Relaxed surfaces of W2GaC (P63/mmc)

Miller indices refer to the conventional cell with roughly a = 3.1 Å, c = 13.2 Å. A slab's termination, or an adsorbate's site, needn't be the most stable one. Unless it was free, the lattice is the bulk crystal's, which may come from another functional.

A (10-10) slab (8 C, 8 Ga and 16 W atoms), relaxed in r2SCAN:
32
Lattice="3.0583 0 0 0 13.0743 0 0 0 26.2172" pbc="T T F"
Ga 1.529 3.269 7.536
W 0 1.276 8.543
W 0 5.261 8.543
C 1.529 6.603 8.975
C 1.529 13.008 8.975
W 0 7.631 9.99
W 0 11.98 9.99
Ga 0 3.269 10.184
Ga 1.529 9.806 10.613
W 1.529 1.119 10.965
W 1.529 5.418 10.965
C 0 6.648 11.77
C 0 12.963 11.77
Ga 1.529 3.269 12.666
W 1.529 7.772 12.734
W 1.529 11.84 12.734
W 0 1.235 13.483
W 0 5.303 13.483
Ga 0 9.806 13.551
C 1.529 0.111 14.447
C 1.529 6.426 14.447
W 0 7.656 15.252
W 0 11.956 15.252
Ga 0 3.269 15.604
Ga 1.529 9.806 16.033
W 1.529 1.094 16.227
W 1.529 5.443 16.227
C 0 0.066 17.242
C 0 6.471 17.242
W 1.529 7.813 17.674
W 1.529 11.798 17.674
Ga 0 9.806 18.681

A (10-11) slab (8 C, 8 Ga and 16 W atoms), relaxed in r2SCAN with the first 13 atoms held:
32
Lattice="3.0583 0 0 1.5292 13.3399 0 0 0 26.005" pbc="T T F"
C 3.058 5.355 11.064
Ga 1.529 1.976 11.28
W 1.529 13.086 11.729
W 1.529 6.328 12.162
C 3.058 11.762 12.362
W 3.058 3.856 12.562
W 1.529 10.439 12.994
Ga 3.058 8.208 13.443
C 1.529 4.829 13.66
Ga 3.058 1.451 13.876
W 3.058 12.56 14.325
W 3.058 5.802 14.757
C 1.529 11.236 14.958
W 3.058 4.755 7.656
C 1.529 5.922 8.345
Ga 3.058 2.308 8.375
W 1.529 0.268 9.382
W 3.058 6.743 9.573
C 1.529 12.224 9.572
W 1.529 4.331 9.995
W 3.058 11.054 10.429
Ga 1.529 8.791 10.515
W 1.529 3.37 15.279
W 3.058 9.928 15.56
Ga 1.529 7.721 15.944
C 3.058 4.23 16.432
Ga 1.529 0.988 16.584
W 1.529 12.029 16.851
W 1.529 5.449 17.137
C 3.058 10.834 17.678
W 1.529 9.422 17.893
Ga 3.058 7.256 18.487

A (20-21) slab (16 C, 16 Ga and 32 W atoms), relaxed in r2SCAN with the first 28 atoms held:
64
Lattice="3.0583 0 0 1.5292 26.2823 0 0 0 27.0454" pbc="T T F"
W 1.529 17.901 11.323
Ga 1.529 2.629 11.551
C 3.058 12.474 11.66
Ga 1.529 22.319 11.77
W 1.529 7.047 11.998
W 3.058 0.454 12.218
C 3.058 18.978 12.319
W 1.529 11.219 12.421
W 3.058 4.627 12.64
Ga 1.529 15.637 12.868
C 3.058 25.482 12.978
Ga 3.058 9.044 13.088
W 1.529 20.054 13.316
W 3.058 13.461 13.535
C 1.529 5.703 13.637
W 1.529 24.227 13.738
W 3.058 17.634 13.958
Ga 3.058 2.362 14.186
C 1.529 12.207 14.295
Ga 3.058 22.052 14.405
W 3.058 6.78 14.633
W 1.529 0.187 14.853
C 1.529 18.711 14.954
W 3.058 10.952 15.056
W 1.529 4.36 15.275
Ga 3.058 15.37 15.503
C 1.529 25.215 15.613
Ga 1.529 8.777 15.723
W 3.058 5.013 7.675
Ga 1.529 16.19 7.734
C 1.529 6.251 8.233
W 3.058 14.076 8.519
Ga 3.058 2.643 8.637
C 1.529 12.717 8.852
W 3.058 18.102 8.93
W 3.058 7.202 9.363
C 1.529 19.375 9.544
W 1.529 0.709 9.844
W 3.058 11.608 9.797
W 1.529 4.833 10.033
Ga 1.529 9.351 10.071
C 1.529 25.626 10.179
Ga 3.058 15.909 10.316
W 3.058 20.254 10.713
W 1.529 13.745 10.94
C 3.058 5.967 10.974
W 3.058 24.546 11.154
W 3.058 19.79 15.919
W 1.529 13.12 16.133
W 3.058 23.961 16.337
C 3.058 5.332 16.382
W 1.529 17.442 16.563
Ga 1.529 2.153 16.924
Ga 1.529 21.788 16.946
W 1.529 6.586 17.026
C 3.058 12.037 17.107
W 1.529 26.173 17.425
W 1.529 10.671 17.461
C 3.058 18.331 17.72
Ga 3.058 8.519 18.232
W 1.529 19.608 18.326
C 3.058 25.057 18.361
W 1.529 23.672 18.707
Ga 3.058 21.551 19.492

A (10-12) slab (10 C, 10 Ga and 20 W atoms), relaxed in r2SCAN:
40
Lattice="3.0583 0 0 0 14.1066 0 0 0 27.0754" pbc="T T F"
W 0 3.964 7.615
Ga 0 1.427 7.913
C 1.529 5.068 8.419
C 0 11.931 8.537
W 1.529 13.339 8.588
Ga 0 8.331 8.877
W 1.529 10.605 9.141
W 0 5.754 9.725
W 1.529 3.298 9.848
Ga 1.529 0.75 10.648
W 0 12.492 10.792
C 0 4.085 11.077
C 1.529 11.051 11.115
Ga 1.529 7.407 11.271
W 0 9.597 11.545
W 0 2.32 12.277
W 1.529 4.82 12.336
Ga 0 13.852 13.136
W 1.529 11.589 13.22
C 1.529 3.075 13.538
C 0 10.128 13.538
Ga 0 6.405 13.939
W 1.529 8.668 13.856
W 1.529 1.33 14.739
W 0 3.83 14.798
W 0 10.659 15.531
Ga 1.529 12.85 15.804
C 0 2.065 15.998
C 1.529 9.206 15.961
W 0 7.765 16.283
Ga 1.529 5.4 16.427
W 1.529 2.852 17.228
W 0 0.396 17.351
W 1.529 9.652 17.935
Ga 0 11.926 18.198
W 1.529 6.917 18.488
C 0 8.326 18.538
C 1.529 1.082 18.656
Ga 0 4.723 19.163
W 0 2.186 19.46
